Relaxed structures: P6/mmm LaZn5(10-10) on Cmcm ScSi(010)

2 cells of LaZn5(10-10) on 3 of ScSi(010), with [0001] along [100]; the film is strained by +1.6% and −4.7% in the plane and +2.0% along its normal. The learned potential PET-MAD placed the film on the substrate, for up to three pairs of terminations. DFT then relaxed up to 6 Å on each side of the interface, with the rest of the substrate held and the rest of the film rigid, and the same atoms of each slab alone.

The interface (6 La, 18 Sc, 18 Si and 30 Zn atoms), relaxed in r2SCAN+rVV10:
72
Lattice="0 3.986 0 -10.9886 0 0 0 0 40.32" pbc="T T F"
Sc -10.08 0.004 6.76
Sc -6.417 0.004 6.76
Sc -2.754 0.004 6.76
Si -8.247 1.996 7.212
Si -4.584 1.996 7.212
Si -0.921 1.996 7.212
Si -10.079 1.994 8.803
Si -6.416 1.994 8.803
Si -2.753 1.994 8.803
Sc -8.247 0 9.399
Sc -4.584 0 9.399
Sc -0.921 0 9.399
Sc -10.073 1.993 11.555
Sc -6.41 1.993 11.555
Sc -2.747 1.993 11.555
Si -8.241 0 12.134
Si -4.579 0 12.134
Si -0.916 0 12.134
Si -10.073 0 13.729
Si -6.41 0 13.729
Si -2.747 0 13.729
Sc -8.241 1.993 14.308
Sc -4.579 1.993 14.308
Sc -0.916 1.993 14.308
Sc -10.073 3.986 16.471
Sc -6.394 3.986 16.52
Sc -2.764 3.986 16.52
Si -8.224 1.992 17.038
Si -0.934 1.992 17.038
Si -4.579 1.992 17.082
Si -10.073 1.992 18.527
Si -6.42 1.992 18.629
Si -2.738 1.992 18.629
Sc -8.283 3.985 19.24
Sc -0.875 3.985 19.24
Sc -4.579 3.986 19.37
Zn -10.074 1.992 21
Zn -7.096 1.992 20.991
Zn -2.061 1.992 20.992
Zn -4.579 1.992 22.101
Zn -8.735 3.985 22.116
Zn -6.076 3.985 22.06
Zn -3.083 3.985 22.06
Zn -0.424 3.985 22.116
Zn -4.579 3.985 24.18
La -7.39 1.992 24.256
La -1.77 1.992 24.257
Zn -10.074 3.985 24.276
Zn -4.58 1.992 25.811
Zn -10.074 1.992 25.892
Zn -8.701 3.985 26.67
Zn -5.954 3.985 26.67
Zn -3.207 3.985 26.67
Zn -0.46 3.985 26.67
Zn -7.327 1.992 27.466
Zn -1.833 1.992 27.466
La -10.075 1.991 29.016
La -4.581 1.991 29.016
Zn -7.327 3.984 29.016
Zn -1.832 3.984 29.016
Zn -7.327 1.991 30.576
Zn -1.833 1.991 30.576
Zn -8.671 3.984 31.375
Zn -5.989 3.983 31.385
Zn -3.177 3.984 31.375
Zn -0.495 3.983 31.385
Zn -10.073 1.989 32.155
Zn -4.579 1.989 32.155
La -7.328 1.992 33.718
La -1.833 1.992 33.718
Zn -10.09 3.981 33.669
Zn -4.595 3.981 33.669

The strained slab of P6/mmm LaZn5(10-10) alone (6 La and 30 Zn atoms), relaxed in r2SCAN+rVV10:
36
Lattice="0 3.986 0 -10.9886 0 0 0 0 25.6" pbc="T T F"
Zn -7.327 1.992 6.525
Zn -1.833 1.992 6.525
Zn -10.074 1.992 6.812
Zn -4.58 1.992 6.799
Zn -8.694 3.985 7.322
Zn -5.957 3.985 7.323
Zn -3.203 3.985 7.322
Zn -0.465 3.985 7.323
Zn -10.074 3.986 9.544
Zn -4.58 3.986 9.545
La -7.327 1.992 9.586
La -1.832 1.992 9.586
Zn -10.074 1.993 11.144
Zn -4.579 1.993 11.144
Zn -8.7 3.986 11.973
Zn -5.953 3.986 11.973
Zn -3.206 3.986 11.973
Zn -0.459 3.986 11.973
Zn -7.327 1.993 12.769
Zn -1.832 1.993 12.769
La -10.074 1.991 14.319
La -4.58 1.991 14.319
Zn -7.326 3.985 14.319
Zn -1.832 3.985 14.319
Zn -7.326 1.992 15.879
Zn -1.832 1.992 15.879
Zn -8.67 3.984 16.678
Zn -5.989 3.984 16.688
Zn -3.176 3.984 16.678
Zn -0.494 3.984 16.688
Zn -10.073 1.99 17.458
Zn -4.578 1.99 17.458
La -7.327 1.992 19.021
La -1.833 1.992 19.021
Zn -10.089 3.981 18.972
Zn -4.595 3.981 18.972

The interface (6 La, 18 Sc, 18 Si and 30 Zn atoms), relaxed in r2SCAN+rVV10:
72
Lattice="0 3.986 0 -10.9886 0 0 0 0 40.32" pbc="T T F"
Sc -10.08 0.004 6.726
Sc -6.417 0.004 6.726
Sc -2.754 0.004 6.726
Si -8.247 1.996 7.178
Si -4.584 1.996 7.178
Si -0.921 1.996 7.178
Si -10.079 1.994 8.769
Si -6.416 1.994 8.769
Si -2.753 1.994 8.769
Sc -8.247 0 9.365
Sc -4.584 0 9.365
Sc -0.921 0 9.365
Sc -10.073 1.993 11.521
Sc -6.41 1.993 11.521
Sc -2.747 1.993 11.521
Si -8.241 0 12.1
Si -4.579 0 12.1
Si -0.916 0 12.1
Si -10.073 0 13.695
Si -6.41 0 13.695
Si -2.747 0 13.695
Sc -8.241 1.993 14.274
Sc -4.579 1.993 14.274
Sc -0.916 1.993 14.274
Sc -10.07 0 16.417
Sc -6.377 0 16.493
Sc -2.774 0 16.494
Si -8.189 1.993 16.986
Si -0.961 1.993 16.985
Si -4.576 1.993 17.1
Si -10.069 1.993 18.384
Si -6.454 1.993 18.771
Si -2.693 1.993 18.771
Sc -4.576 0 19.123
Sc -8.311 0 19.188
Sc -0.836 0 19.186
Zn -10.048 1.992 20.709
Zn -4.54 1.993 20.834
La -7.232 1.993 22.094
La -1.858 1.993 22.11
Zn -10.034 3.986 22.057
Zn -4.546 0 22.214
Zn -10.038 1.993 23.674
Zn -4.547 1.993 23.793
Zn -8.666 3.986 24.443
Zn -0.42 3.986 24.445
Zn -5.958 0 24.474
Zn -3.129 3.986 24.475
Zn -7.301 1.993 25.328
Zn -1.781 1.993 25.333
Zn -7.288 0 26.923
Zn -1.794 0 26.923
La -10.036 1.993 26.923
La -4.541 1.993 26.923
Zn -7.288 1.993 28.516
Zn -1.794 1.993 28.516
Zn -8.654 0 29.279
Zn -3.16 0 29.279
Zn -5.925 3.985 29.276
Zn -0.431 3.985 29.276
Zn -10.041 1.992 30.049
Zn -4.547 1.992 30.049
Zn -10.044 3.985 31.577
Zn -4.549 3.985 31.577
La -7.292 1.992 31.694
La -1.798 1.992 31.694
Zn -10.043 1.99 33.358
Zn -4.548 1.99 33.358
Zn -8.568 3.982 33.777
Zn -6.027 3.982 33.782
Zn -3.074 3.982 33.777
Zn -0.533 3.982 33.782

The strained slab of P6/mmm LaZn5(10-10) alone (6 La and 30 Zn atoms), relaxed in r2SCAN+rVV10:
36
Lattice="0 3.986 0 -10.9886 0 0 0 0 26.88" pbc="T T F"
Zn -10.039 1.991 6.83
Zn -4.543 1.992 6.832
La -7.292 1.992 8.377
La -1.797 1.992 8.377
Zn -10.032 3.985 8.359
Zn -4.54 3.985 8.359
Zn -10.037 1.992 9.963
Zn -4.543 1.992 9.962
Zn -8.626 3.985 10.657
Zn -5.947 3.985 10.657
Zn -3.131 3.985 10.655
Zn -0.453 3.985 10.656
Zn -7.283 1.992 11.545
Zn -1.789 1.992 11.545
La -10.03 1.992 13.108
La -4.536 1.992 13.108
Zn -7.283 3.985 13.108
Zn -1.789 3.985 13.108
Zn -7.283 1.992 14.701
Zn -1.789 1.992 14.701
Zn -8.648 3.985 15.464
Zn -5.92 3.984 15.461
Zn -3.154 3.985 15.464
Zn -0.425 3.984 15.461
Zn -10.036 1.992 16.234
Zn -4.541 1.992 16.234
Zn -10.038 3.984 17.763
Zn -4.544 3.984 17.763
La -7.287 1.991 17.879
La -1.792 1.991 17.879
Zn -10.037 1.989 19.543
Zn -4.543 1.989 19.543
Zn -8.563 3.981 19.962
Zn -6.021 3.982 19.967
Zn -3.068 3.981 19.962
Zn -0.527 3.982 19.967

The interface (6 La, 18 Sc, 18 Si and 30 Zn atoms), relaxed in r2SCAN+rVV10:
72
Lattice="0 3.986 0 -10.9886 0 0 0 0 40.96" pbc="T T F"
Sc -10.08 0.004 6.728
Sc -6.417 0.004 6.728
Sc -2.754 0.004 6.728
Si -8.247 1.996 7.18
Si -4.584 1.996 7.18
Si -0.921 1.996 7.18
Si -10.079 1.994 8.771
Si -6.416 1.994 8.771
Si -2.753 1.994 8.771
Sc -8.247 0 9.367
Sc -4.584 0 9.367
Sc -0.921 0 9.367
Sc -10.073 1.993 11.524
Sc -6.41 1.993 11.524
Sc -2.747 1.993 11.524
Si -8.241 0 12.103
Si -4.579 0 12.103
Si -0.916 0 12.103
Si -10.073 0 13.697
Si -6.41 0 13.697
Si -2.747 0 13.697
Sc -8.241 1.993 14.276
Sc -4.579 1.993 14.276
Sc -0.916 1.993 14.276
Sc -10.073 0.001 16.46
Sc -6.406 0.001 16.474
Sc -2.752 0.001 16.473
Si -8.232 1.994 17.012
Si -0.926 1.994 17.011
Si -4.579 1.994 17.085
Si -10.074 1.994 18.621
Si -6.444 1.994 18.663
Si -2.714 1.994 18.663
Sc -8.29 0.001 19.112
Sc -0.869 0.001 19.11
Sc -4.578 0.001 19.224
Zn -10.066 0.004 21.65
La -7.229 1.997 21.805
La -1.912 1.997 21.804
Zn -4.569 0.005 21.96
Zn -10.065 1.998 23.331
Zn -4.57 1.998 23.505
Zn -8.711 0.005 24.176
Zn -5.97 0.005 24.236
Zn -3.168 0.005 24.235
Zn -0.428 0.005 24.176
Zn -7.341 1.998 25.018
Zn -1.796 1.998 25.018
Zn -7.309 0.005 26.604
Zn -1.829 0.005 26.603
La -10.063 1.998 26.598
La -4.569 1.998 26.625
Zn -7.316 1.999 28.212
Zn -1.821 1.999 28.212
Zn -8.689 0.006 29.009
Zn -5.942 0.006 29.009
Zn -3.195 0.006 29.009
Zn -0.448 0.006 29.009
Zn -10.066 1.999 29.772
Zn -4.572 1.999 29.772
La -7.317 1.996 31.312
La -1.823 1.996 31.312
Zn -10.068 0.004 31.382
Zn -4.574 0.004 31.382
Zn -10.068 1.994 33.185
Zn -4.573 1.994 33.185
Zn -8.62 0 33.582
Zn -6.022 0 33.581
Zn -3.126 0 33.582
Zn -0.528 0 33.581
Zn -7.322 1.993 34.395
Zn -1.827 1.993 34.395

The strained slab of P6/mmm LaZn5(10-10) alone (6 La and 30 Zn atoms), relaxed in r2SCAN+rVV10:
36
Lattice="0 3.986 0 -10.9886 0 0 0 0 25.6" pbc="T T F"
Zn -10.06 0.009 6.48
Zn -4.566 0.009 6.479
La -7.311 2.002 6.537
La -1.82 2.002 6.536
Zn -10.06 2.002 8.045
Zn -4.566 2.002 8.048
Zn -8.67 0.009 8.835
Zn -5.953 0.009 8.836
Zn -3.177 0.009 8.836
Zn -0.46 0.009 8.836
Zn -7.312 2.002 9.698
Zn -1.819 2.002 9.697
Zn -7.313 0.01 11.247
Zn -1.816 0.01 11.247
La -10.059 2.002 11.226
La -4.565 2.002 11.229
Zn -7.311 2.003 12.836
Zn -1.817 2.003 12.836
Zn -8.685 0.01 13.632
Zn -5.938 0.01 13.632
Zn -3.191 0.01 13.632
Zn -0.444 0.01 13.632
Zn -10.062 2.004 14.396
Zn -4.568 2.004 14.396
La -7.313 2.001 15.935
La -1.818 2.001 15.935
Zn -10.064 0.009 16.006
Zn -4.569 0.009 16.006
Zn -10.063 1.998 17.808
Zn -4.569 1.998 17.808
Zn -8.616 0.005 18.206
Zn -6.018 0.005 18.205
Zn -3.122 0.005 18.206
Zn -0.524 0.005 18.205
Zn -7.317 1.997 19.019
Zn -1.823 1.997 19.019
